Relaxed point defects in MgZn4Te5 (I-4)

Each is one defect in a periodic cell, named by the atoms that it adds and removes. Nearby atoms may have rearranged, and its site needn't be the most stable one. Unless it was free, the lattice is the bulk crystal's, which may come from another functional.

Mg in place of one Te atom (Mg6Te24Zn20, charge -1, atomic moments summing to 0.5 μB), relaxed in r2SCAN:
50
Lattice="0 9.7756 0 -9.7756 0 0 -4.8878 4.8878 15.4732" pbc="T T T"
Zn -7.829 3.866 0.013
Zn -1.912 5.86 0
Mg -9.755 9.698 0.109
Te -2.878 3.807 1.401
Te -6.739 5.85 1.391
Te -4.838 9.74 1.56
Te -8.707 1.981 1.652
Te -0.928 7.589 1.764
Zn -0.999 2.838 3.057
Mg -4.836 4.788 3.14
Zn -2.947 8.716 3.136
Zn -6.668 1.061 3.173
Zn -8.181 6.319 3.537
Mg -10.849 5.494 3.805
Te -7.64 8.801 4.547
Te -1.986 10.731 4.594
Te -5.979 2.949 4.789
Te -3.71 6.774 4.785
Zn -8.952 5.314 5.636
Zn -3.954 1.963 6.101
Zn -5.84 7.889 6.247
Mg -9.673 9.793 6.248
Zn -11.269 5.589 6.498
Te -7.073 5.923 7.522
Te -4.878 9.818 7.746
Te -8.747 11.929 7.698
Te -2.938 3.803 7.759
Te -10.829 7.845 7.899
Mg -5.05 4.866 9.174
Zn -6.933 10.777 9.189
Zn -10.71 12.631 9.245
Zn -8.808 6.874 9.296
Zn -3.006 8.847 9.342
Te -9.782 4.871 10.804
Te -3.937 6.855 10.837
Te -7.739 8.776 10.784
Te -11.788 10.786 10.831
Te -5.924 12.621 10.872
Zn -7.842 3.912 12.34
Zn -11.751 5.812 12.308
Zn -5.851 7.829 12.382
Mg -9.761 9.751 12.402
Zn -3.935 11.708 12.376
Te -6.854 5.851 13.881
Te -10.819 7.691 13.944
Te -4.865 9.757 13.936
Te -12.663 13.635 13.877
Te -8.719 11.798 13.977
Zn -8.829 6.73 15.405
Zn -10.705 12.754 15.443

Mg in place of one Te atom (Mg6Te24Zn20, charge -3, atomic moments summing to 0.4 μB), loosely relaxed in r2SCAN:
50
Lattice="0 9.7756 0 -9.7756 0 0 -4.8878 4.8878 15.4732" pbc="T T T"
Zn -1.978 5.834 0.043
Zn -7.822 3.895 0.071
Mg -9.782 9.733 0.062
Te -2.769 3.791 1.51
Te -6.827 5.892 1.464
Te -4.858 9.757 1.512
Te -8.687 1.94 1.61
Te -1.008 7.68 1.66
Mg -4.846 4.792 3.091
Zn -3.003 8.716 3.117
Zn -6.693 1.019 3.152
Zn -10.303 3.003 3.557
Mg -1.201 5.614 3.718
Zn -8.275 6.196 3.834
Te -7.694 8.796 4.571
Te -1.991 10.686 4.551
Te -5.936 2.913 4.751
Te -3.836 6.818 4.752
Zn -9.254 4.464 5.276
Zn -3.895 1.963 6.067
Mg -9.725 9.792 6.225
Zn -5.878 7.876 6.26
Zn -11.122 5.603 6.408
Te -6.976 5.893 7.587
Te -8.761 11.97 7.638
Te -2.944 3.852 7.733
Te -4.872 9.837 7.74
Te -10.789 7.834 7.908
Zn -10.734 2.903 9.189
Mg -4.995 4.948 9.209
Zn -6.939 10.816 9.154
Zn -8.723 6.86 9.258
Zn -2.98 8.855 9.306
Te -9.774 4.887 10.796
Te -7.723 8.805 10.776
Te -11.788 10.816 10.805
Te -3.888 6.905 10.887
Te -5.917 12.655 10.863
Zn -7.846 3.915 12.341
Zn -11.708 5.843 12.339
Zn -5.849 7.861 12.39
Mg -9.769 9.762 12.369
Zn -3.949 11.713 12.372
Te -6.882 5.886 13.858
Te -12.66 13.644 13.86
Te -10.807 7.745 13.961
Te -4.874 9.779 13.957
Te -8.745 11.79 13.959
Zn -8.803 6.835 15.466
Zn -10.728 12.71 15.469

Zn in place of one Te atom (Mg5Te24Zn21, charge +2), relaxed in r2SCAN:
50
Lattice="0 9.7756 0 -9.7756 0 0 -4.8878 4.8878 15.4732" pbc="T T T"
Te -2.933 3.906 1.435
Te -6.9 5.878 1.434
Te -4.912 9.78 1.535
Te -8.733 2.054 1.64
Te -1.08 7.758 1.598
Zn -8.682 7.095 2.82
Zn -1.117 2.758 2.865
Mg -4.924 4.899 3.099
Zn -2.986 8.873 3.084
Zn -6.824 10.715 3.103
Zn -10.427 5.173 4.137
Te -7.755 8.732 4.592
Te -1.998 10.815 4.593
Te -5.89 2.848 4.693
Te -3.871 6.934 4.668
Zn -5.837 7.852 6.198
Mg -9.762 9.773 6.183
Zn -3.922 11.673 6.189
Zn -2.183 5.983 6.397
Zn -7.408 3.682 6.587
Te -2.846 3.833 7.654
Te -6.899 5.933 7.684
Te -4.878 9.764 7.738
Te -10.761 7.769 7.817
Te -8.773 11.732 7.871
Zn -10.743 2.98 9.342
Mg -4.86 4.891 9.319
Zn -8.812 6.79 9.343
Zn -2.955 8.814 9.312
Zn -6.788 10.699 9.344
Te -7.76 8.732 10.777
Te -11.795 10.802 10.763
Te -9.776 4.886 10.86
Te -3.858 6.916 10.903
Te -5.898 12.638 10.898
Zn -7.83 3.913 12.378
Zn -11.719 5.862 12.385
Zn -5.866 7.827 12.374
Mg -9.779 9.78 12.374
Zn -3.915 11.71 12.378
Te -6.905 5.9 13.863
Te -4.899 9.773 13.901
Te -12.653 13.65 13.862
Te -10.808 7.759 13.983
Te -8.762 11.804 13.978
Zn -8.833 6.787 15.42
Zn -12.761 8.798 15.412
Zn -6.823 10.742 15.398
Zn -10.741 12.745 15.429
Mg -14.655 4.917 15.459

Zn in place of one Te atom (Mg5Te24Zn21, charge -2), relaxed in r2SCAN:
50
Lattice="0 9.7756 0 -9.7756 0 0 -4.8878 4.8878 15.4732" pbc="T T T"
Zn -8.081 3.905 0.15
Zn -5.846 7.975 0.061
Mg -9.855 0.252 0.388
Te -2.944 3.927 1.421
Te -6.859 5.973 1.436
Te -4.749 9.804 1.585
Zn -8.445 2.191 1.706
Te -0.95 7.702 1.664
Zn -1.124 2.078 2.123
Zn -6.963 10.644 2.95
Mg -4.955 4.832 3.097
Zn -8.721 6.72 3.165
Zn -2.887 8.734 3.151
Te -9.724 4.684 4.488
Te -7.669 8.672 4.636
Te -1.979 10.779 4.559
Te -5.887 2.78 4.719
Te -3.833 6.817 4.728
Zn -7.834 3.903 6.124
Zn -11.548 5.767 6.065
Mg -9.726 9.762 6.133
Zn -5.795 7.786 6.236
Zn -3.865 11.701 6.157
Te -2.796 3.869 7.659
Te -6.896 5.857 7.697
Te -10.771 7.74 7.763
Te -4.841 9.774 7.751
Te -8.731 11.776 7.804
Zn -10.703 2.95 9.293
Mg -4.825 4.902 9.252
Zn -8.807 6.816 9.277
Zn -12.683 8.828 9.296
Zn -6.786 10.748 9.282
Te -7.777 8.779 10.757
Te -11.796 10.847 10.818
Te -9.802 4.915 10.856
Te -3.866 6.935 10.89
Te -5.899 12.701 10.871
Zn -7.83 3.981 12.382
Zn -11.726 5.91 12.445
Zn -5.864 7.899 12.381
Mg -9.771 9.799 12.424
Zn -3.932 11.859 12.447
Te -6.866 5.944 13.869
Te -4.921 9.884 13.867
Te -10.857 7.826 13.993
Te -8.776 11.877 13.98
Te -12.741 13.814 14.024
Zn -8.851 6.871 15.411
Zn -6.836 10.795 15.465

Zn in place of one Te atom (Mg5Te24Zn21, charge -4), relaxed in r2SCAN:
50
Lattice="0 9.7756 0 -9.7756 0 0 -4.8878 4.8878 15.4732" pbc="T T T"
Zn -5.832 7.814 0.002
Mg -0.036 9.747 0.028
Zn -7.825 3.917 0.066
Zn -1.954 5.853 0.067
Te -2.893 3.81 1.418
Te -6.864 5.922 1.458
Te -4.881 9.761 1.532
Te -8.717 1.962 1.563
Te -1.033 7.754 1.601
Zn -6.767 1.04 3.145
Mg -4.848 4.873 3.097
Zn -10.604 3.13 3.244
Zn -2.978 8.708 3.156
Zn -8.845 6.535 3.354
Zn -9.991 4.921 4.544
Te -7.798 8.836 4.526
Te -1.993 10.725 4.519
Te -5.843 2.9 4.742
Te -3.981 6.897 4.775
Zn -8.224 4.099 5.814
Zn -11.474 5.833 6.04
Zn -3.842 11.701 6.125
Zn -5.966 7.903 6.16
Mg -9.774 9.809 6.202
Te -2.899 3.878 7.692
Te -6.921 5.936 7.673
Te -4.898 9.804 7.743
Te -8.715 11.828 7.8
Te -10.827 7.819 7.864
Zn -10.749 2.937 9.2
Mg -4.924 4.899 9.219
Zn -8.793 6.851 9.237
Zn -2.968 8.847 9.287
Zn -6.878 10.727 9.27
Te -9.781 4.887 10.8
Te -7.749 8.746 10.815
Te -11.802 10.825 10.798
Te -3.895 6.905 10.883
Te -5.904 12.651 10.884
Zn -7.845 3.914 12.346
Zn -11.73 5.839 12.331
Zn -5.853 7.843 12.412
Mg -9.785 9.777 12.375
Zn -3.938 11.715 12.39
Te -6.921 5.894 13.849
Te -10.844 7.747 13.925
Te -4.881 9.781 13.949
Te -8.737 11.793 13.948
Te -12.656 13.645 13.856
Zn -8.869 6.837 15.453

Zn in place of one Te atom (Mg5Te24Zn21, charge +1, atomic moments summing to 0.5 μB), relaxed in r2SCAN:
50
Lattice="0 9.7756 0 -9.7756 0 0 -4.8878 4.8878 15.4732" pbc="T T T"
Mg -9.777 0.054 0.018
Zn -7.89 3.931 0.005
Te -2.905 3.871 1.422
Te -6.973 5.932 1.482
Te -4.92 9.798 1.503
Te -1.027 7.768 1.585
Te -8.82 2.094 1.681
Zn -6.844 0.995 3.04
Mg -4.919 4.901 3.008
Zn -2.981 8.818 3.002
Zn -1.126 2.937 3.148
Zn -8.808 6.903 3.149
Zn -10.102 5.06 4.198
Te -3.868 6.9 4.631
Te -7.707 8.808 4.571
Te -2.039 10.726 4.571
Te -5.857 2.867 4.663
Mg -9.755 9.769 6.144
Zn -5.82 7.872 6.154
Zn -3.905 11.649 6.168
Zn -2.159 5.953 6.329
Zn -7.393 3.694 6.539
Te -2.839 3.825 7.634
Te -6.892 5.944 7.659
Te -4.881 9.764 7.741
Te -10.755 7.751 7.782
Te -8.776 11.748 7.839
Zn -10.744 2.979 9.329
Mg -4.86 4.882 9.286
Zn -8.81 6.789 9.321
Zn -2.944 8.803 9.286
Zn -6.803 10.703 9.328
Te -9.781 4.89 10.85
Te -7.774 8.737 10.769
Te -11.791 10.795 10.754
Te -3.868 6.911 10.878
Te -5.905 12.639 10.883
Zn -11.729 5.869 12.382
Zn -5.866 7.836 12.371
Mg -9.788 9.775 12.391
Zn -3.921 11.708 12.375
Zn -7.844 13.677 12.381
Te -6.907 5.9 13.841
Te -12.677 13.663 13.849
Te -4.903 9.778 13.899
Te -10.843 7.768 13.991
Te -8.781 11.802 13.992
Zn -8.83 6.816 15.407
Zn -6.824 10.758 15.437
Zn -10.788 12.741 15.456

Zn in place of one Te atom (Mg5Te24Zn21, charge -3, atomic moments summing to 0.5 μB), relaxed in r2SCAN:
50
Lattice="0 9.7756 0 -9.7756 0 0 -4.8878 4.8878 15.4732" pbc="T T T"
Zn -7.833 3.895 0.039
Zn -1.927 5.839 0.098
Mg -0.076 9.622 0.097
Te -2.816 3.766 1.449
Te -8.709 1.908 1.54
Te -6.868 5.875 1.479
Te -4.851 9.719 1.51
Te -0.944 7.601 1.772
Mg -4.794 4.859 3.049
Zn -2.964 8.665 3.132
Zn -6.758 10.738 3.075
Zn -10.521 2.975 3.248
Zn -8.556 6.359 3.689
Te -2.04 10.701 4.533
Te -5.837 2.865 4.649
Zn -10.229 4.844 4.594
Te -7.806 8.839 4.581
Te -4.041 6.911 4.774
Zn -7.986 4.391 5.39
Zn -11.582 6.007 6.058
Zn -3.855 1.958 6.163
Zn -5.968 7.952 6.235
Mg -9.794 9.871 6.23
Te -6.972 5.942 7.629
Te -2.914 3.942 7.663
Te -8.732 11.987 7.665
Te -4.911 9.855 7.767
Te -10.848 7.869 7.874
Zn -10.747 2.972 9.16
Mg -4.966 4.906 9.211
Zn -8.829 6.843 9.249
Zn -6.958 10.817 9.203
Zn -3 8.874 9.324
Te -9.802 4.891 10.819
Te -7.76 8.778 10.76
Te -11.785 10.854 10.779
Te -3.908 6.904 10.881
Te -5.934 12.659 10.884
Zn -7.869 3.912 12.373
Zn -11.747 5.845 12.361
Zn -5.877 7.847 12.389
Mg -9.777 9.783 12.37
Zn -3.94 11.715 12.372
Te -6.895 5.873 13.866
Te -10.817 7.749 13.944
Te -4.884 9.776 13.933
Te -12.677 13.635 13.87
Te -8.729 11.775 13.991
Zn -8.831 6.82 15.459
Zn -10.747 12.68 15.471

One interstitial Mg atom (Mg11Te50Zn40, charge +2), relaxed in r2SCAN:
101
Lattice="-9.7756 -9.7756 -6.1893 -14.6634 4.8878 -3.0946 9.7756 0 -12.3786" pbc="T T T"
Zn -7.854 -5.858 -18.578
Zn -11.691 -3.919 -18.567
Zn -3.951 -7.841 -18.546
Te -12.637 -5.914 -17.101
Te -2.854 -5.907 -17.106
Te -16.676 -3.87 -17.113
Te -6.914 -3.869 -17.096
Te 1.03 -7.756 -16.948
Te -10.793 -2.026 -16.945
Zn -10.768 -6.859 -15.508
Zn -0.964 -6.807 -15.481
Mg -14.673 -4.917 -15.515
Mg -4.861 -4.845 -15.512
Zn 0.971 -2.955 -15.475
Zn -8.778 -2.911 -15.499
Zn -2.967 -0.968 -15.474
Zn -12.722 -0.929 -15.504
Zn -6.799 0.981 -15.479
Mg -4.844 4.855 -15.438
Te -7.754 -1.007 -14.001
Te 2.017 -1.022 -13.999
Te -11.793 1.023 -13.989
Te -2.014 1.016 -14.008
Te -5.816 -6.948 -13.934
Te -19.556 -4.892 -13.928
Te -9.776 -4.887 -13.911
Te -0.006 -4.881 -13.932
Te 5.904 -2.894 -13.852
Te -13.733 -2.824 -13.924
Te -3.867 -2.866 -13.848
Te -5.899 2.855 -13.845
Zn -7.695 -5.942 -12.509
Zn -11.852 -3.829 -12.507
Zn -3.873 -7.878 -12.365
Zn -17.632 -5.853 -12.364
Zn -1.916 -3.902 -12.375
Zn -15.686 -1.891 -12.361
Zn -5.849 -1.876 -12.421
Zn 3.913 -1.937 -12.397
Mg -9.754 0.035 -12.406
Mg -0.002 0.005 -12.389
Zn -3.899 1.907 -12.391
Zn -7.843 3.904 -12.385
Te -12.617 -5.894 -10.901
Te -2.884 -5.892 -10.917
Te -16.677 -3.864 -10.906
Te -6.928 -3.875 -10.907
Te -8.759 -7.734 -10.761
Mg -9.776 -4.883 -10.838
Te -10.783 -2.036 -10.754
Te -1.011 -2.01 -10.764
Te -14.659 0.008 -10.831
Te -4.879 -0.007 -10.827
Te 4.891 -0.019 -10.836
Te -8.751 2.017 -10.754
Te 1.018 2.025 -10.765
Mg -14.693 -4.86 -9.257
Mg -4.863 -4.9 -9.253
Zn -18.562 -2.976 -9.269
Zn 0.965 -2.954 -9.291
Zn -2.953 -0.99 -9.293
Zn 2.941 0.93 -9.32
Zn -6.78 1.019 -9.299
Zn -10.748 2.957 -9.291
Zn -6.767 -8.813 -9.24
Zn -10.818 -6.965 -9.157
Zn -12.787 -0.963 -9.243
Zn -8.72 -2.813 -9.15
Te -17.536 -1.02 -7.81
Te 2.018 -1.019 -7.801
Te -11.792 1.013 -7.818
Te -2.015 1.009 -7.819
Te -15.68 -6.902 -7.671
Te -5.886 -6.911 -7.659
Te -19.554 -4.891 -7.739
Te -9.768 -4.888 -7.75
Te -13.658 -2.865 -7.654
Te -3.855 -2.871 -7.664
Te -7.71 -0.928 -7.734
Te -5.893 2.887 -7.644
Zn -7.792 -5.887 -6.163
Zn -11.742 -3.884 -6.166
Zn -1.921 -3.919 -6.175
Zn -15.659 -1.911 -6.185
Zn -5.814 -1.943 -6.158
Mg -19.554 -0.014 -6.197
Mg -9.807 0.033 -6.152
Mg -0.021 -0.029 -6.215
Zn -13.691 1.911 -6.194
Zn -3.913 1.878 -6.227
Te -6.911 -3.871 -4.714
Te -12.644 3.865 -4.731
Te -10.794 -2.018 -4.571
Te -1.01 -2.019 -4.567
Te -14.662 -0.004 -4.643
Te -4.882 0.011 -4.629
Te -8.75 2.033 -4.56
Zn -2.979 -1.028 -3.105
Zn -6.823 0.971 -3.081
Zn -10.753 2.964 -3.098
Te -2.047 0.926 -1.549

One interstitial Zn atom (Mg10Te50Zn41, charge +2), relaxed in r2SCAN:
101
Lattice="-9.7756 -9.7756 -6.1893 -14.6634 4.8878 -3.0946 9.7756 0 -12.3786" pbc="T T T"
Zn -11.782 -4.074 -18.736
Zn -3.926 -7.834 -18.578
Zn -7.85 -5.885 -18.565
Te -12.643 -5.901 -17.08
Te -2.875 -5.909 -17.09
Te -16.688 -3.863 -17.088
Te -6.893 -3.882 -17.108
Te 0.998 -7.74 -16.958
Te -10.8 -2.006 -16.96
Zn -10.739 -6.834 -15.484
Zn -0.998 -6.816 -15.469
Mg -14.68 -4.883 -15.48
Mg -4.893 -4.907 -15.47
Zn -8.78 -3.089 -15.486
Zn 0.962 -2.953 -15.492
Zn -12.851 -1 -15.46
Zn -2.947 -0.968 -15.466
Zn -9.776 -0.006 -15.477
Zn -6.699 0.998 -15.463
Te -7.779 -1.03 -13.993
Te 2.003 -1.013 -14.013
Te -11.776 1.026 -13.99
Te -2.008 1.017 -13.998
Te -19.551 -4.883 -13.914
Te -9.787 -4.917 -13.909
Te -0.023 -4.87 -13.938
Te -3.872 -2.871 -13.865
Te 5.914 -2.886 -13.864
Te -5.904 -6.91 -13.847
Te -13.647 -2.887 -13.84
Te -5.893 2.885 -13.839
Zn -3.921 -7.853 -12.371
Zn -17.624 -5.862 -12.38
Zn -7.842 -5.886 -12.375
Zn -11.708 -3.933 -12.361
Zn -1.939 -3.927 -12.357
Zn -15.66 -1.933 -12.39
Zn 3.886 -1.808 -12.388
Mg 0.003 0.014 -12.375
Zn -3.89 1.921 -12.394
Zn -7.843 3.927 -12.367
Zn -5.71 -2.003 -12.225
Mg -9.774 0.007 -12.235
Te -12.651 -5.918 -10.9
Te -2.88 -5.907 -10.902
Te -16.672 -3.875 -10.91
Te -6.923 -3.886 -10.895
Te -8.756 -7.763 -10.751
Te -1.017 -2.014 -10.77
Te -14.667 -0.031 -10.813
Te -4.875 0.026 -10.811
Te 4.901 0.022 -10.816
Te 1.025 2.013 -10.755
Te -10.811 -2.047 -10.735
Te -8.738 2.053 -10.729
Zn -6.815 -8.808 -9.278
Zn -10.752 -6.813 -9.297
Mg -14.664 -4.888 -9.286
Mg -4.885 -4.899 -9.274
Zn -18.575 -2.972 -9.324
Zn -8.81 -2.971 -9.268
Zn -2.955 -0.974 -9.256
Zn 2.963 0.993 -9.278
Zn -10.747 2.972 -9.255
Zn -12.734 -0.98 -9.247
Zn -6.814 0.974 -9.25
Zn 0.819 -2.885 -9.132
Te -11.8 -8.763 -7.799
Te -19.526 -4.903 -7.763
Te -17.508 -1.045 -7.835
Te -7.769 -1.022 -7.81
Te 2.038 -1.008 -7.799
Te -11.797 1.02 -7.804
Te -2.013 1.019 -7.806
Te -15.684 -6.901 -7.665
Te -5.908 -6.912 -7.669
Te -9.787 -4.896 -7.733
Te -13.639 -2.882 -7.659
Te -3.87 -2.875 -7.672
Te -5.904 2.878 -7.668
Zn -7.85 -5.866 -6.218
Zn -11.702 -3.921 -6.177
Zn -1.943 -3.918 -6.195
Zn -15.628 -1.939 -6.205
Zn -5.869 -1.924 -6.221
Mg -9.781 0.001 -6.188
Mg 0.001 0.017 -6.187
Zn -13.674 1.928 -6.184
Zn -3.915 1.939 -6.209
Te -6.937 -3.855 -4.747
Te -14.647 -0.019 -4.655
Te -4.916 0.007 -4.66
Te -12.644 3.866 -4.713
Te -10.801 -2.018 -4.569
Te -1.003 -2.037 -4.58
Te -8.75 2.014 -4.579
Mg -4.891 -4.886 -3.239
Zn -2.891 -0.824 -3.248
Zn -6.821 0.994 -3.088
Zn -10.749 2.939 -3.123
Mg -14.655 4.879 -3.113

Te in place of one Zn atom (Mg10Te51Zn39, charge +2), relaxed in r2SCAN:
100
Lattice="-9.7756 -9.7756 -6.1893 -14.6634 4.8878 -3.0946 9.7756 0 -12.3786" pbc="T T T"
Te -9.753 -4.913 -20.106
Zn -3.929 -7.855 -18.567
Zn -7.826 -5.878 -18.534
Zn -11.574 -3.983 -18.456
Mg -9.681 -0.03 -18.485
Te -12.642 -5.933 -17.063
Te -2.871 -5.909 -17.095
Te -16.695 -3.882 -17.076
Te -6.899 -3.868 -17.091
Te -10.785 -2.014 -16.921
Te 0.943 -7.974 -16.76
Zn -10.725 -6.829 -15.462
Mg -14.661 -4.883 -15.462
Mg -4.891 -4.874 -15.464
Zn -8.773 -2.967 -15.46
Zn -2.983 -0.951 -15.458
Zn -6.806 0.968 -15.46
Zn -1.073 -6.768 -15.387
Zn 0.858 -2.888 -15.369
Zn -12.733 -0.971 -15.438
Te -19.537 -4.92 -13.954
Te -7.754 -1.015 -13.997
Te 2.02 -0.984 -13.975
Te -11.802 1.031 -14.003
Te -2.015 1.026 -13.998
Te -5.9 -6.902 -13.86
Te -9.772 -4.886 -13.931
Te -0.003 -4.884 -13.896
Te -13.645 -2.869 -13.852
Te -3.863 -2.863 -13.859
Te 5.922 -2.842 -13.834
Te -5.905 2.863 -13.838
Zn -3.936 -7.848 -12.382
Zn -17.624 -5.887 -12.379
Zn -7.844 -5.857 -12.406
Zn -11.694 -3.91 -12.4
Zn -1.944 -3.888 -12.356
Zn -15.625 -1.913 -12.381
Zn -5.848 -1.896 -12.402
Zn 3.914 -1.917 -12.369
Mg -9.771 0.025 -12.408
Mg -0.018 0.019 -12.359
Zn -3.904 1.92 -12.382
Zn -7.859 3.911 -12.384
Te -12.666 -5.893 -10.929
Te -2.853 -5.917 -10.917
Te -16.653 -3.889 -10.928
Te -6.902 -3.86 -10.933
Te -8.756 -7.757 -10.79
Te -10.822 -1.987 -10.795
Te -1.018 -2.012 -10.755
Te -14.67 0.007 -10.832
Te -4.882 0.003 -10.832
Te 4.89 0.005 -10.826
Te -8.75 2.015 -10.773
Te 1.029 2.012 -10.747
Zn -6.861 -8.912 -9.389
Zn -10.797 -6.894 -9.38
Mg -4.842 -4.801 -9.363
Zn -8.765 -2.838 -9.405
Mg -14.659 -4.897 -9.273
Zn 0.964 -2.958 -9.289
Zn -12.749 -0.952 -9.285
Zn -2.954 -0.96 -9.293
Zn -6.803 0.994 -9.31
Zn 2.967 0.969 -9.271
Zn -10.758 2.934 -9.319
Zn -18.45 -3.027 -9.211
Te -9.983 -4.754 -7.923
Te -11.803 -8.748 -7.814
Te -5.679 -7.035 -7.834
Te -17.524 -1.011 -7.811
Te -7.766 -0.992 -7.821
Te 2.02 -1.023 -7.818
Te -11.794 1.019 -7.814
Te -2.015 1.013 -7.809
Te -15.677 -6.902 -7.66
Te -3.855 -2.865 -7.662
Te -13.675 -2.849 -7.676
Te -5.911 2.87 -7.675
Zn -5.808 -1.806 -6.275
Te -7.847 -5.858 -6.186
Zn -1.909 -3.905 -6.183
Zn -15.643 -1.918 -6.166
Mg -9.782 0.026 -6.197
Mg -0.003 -0.021 -6.215
Zn -13.695 1.91 -6.209
Zn -3.916 1.929 -6.227
Zn -11.806 -3.856 -6.122
Te -12.637 3.852 -4.723
Te -10.804 -1.988 -4.572
Te -1.014 -2.013 -4.571
Te -14.666 0.009 -4.641
Te -4.878 0.032 -4.63
Te -8.754 2.017 -4.566
Te -6.824 -3.646 -4.544
Mg -14.703 4.799 -3.163
Zn -2.953 -0.978 -3.106
Zn -6.818 0.995 -3.087
Zn -10.746 2.947 -3.101
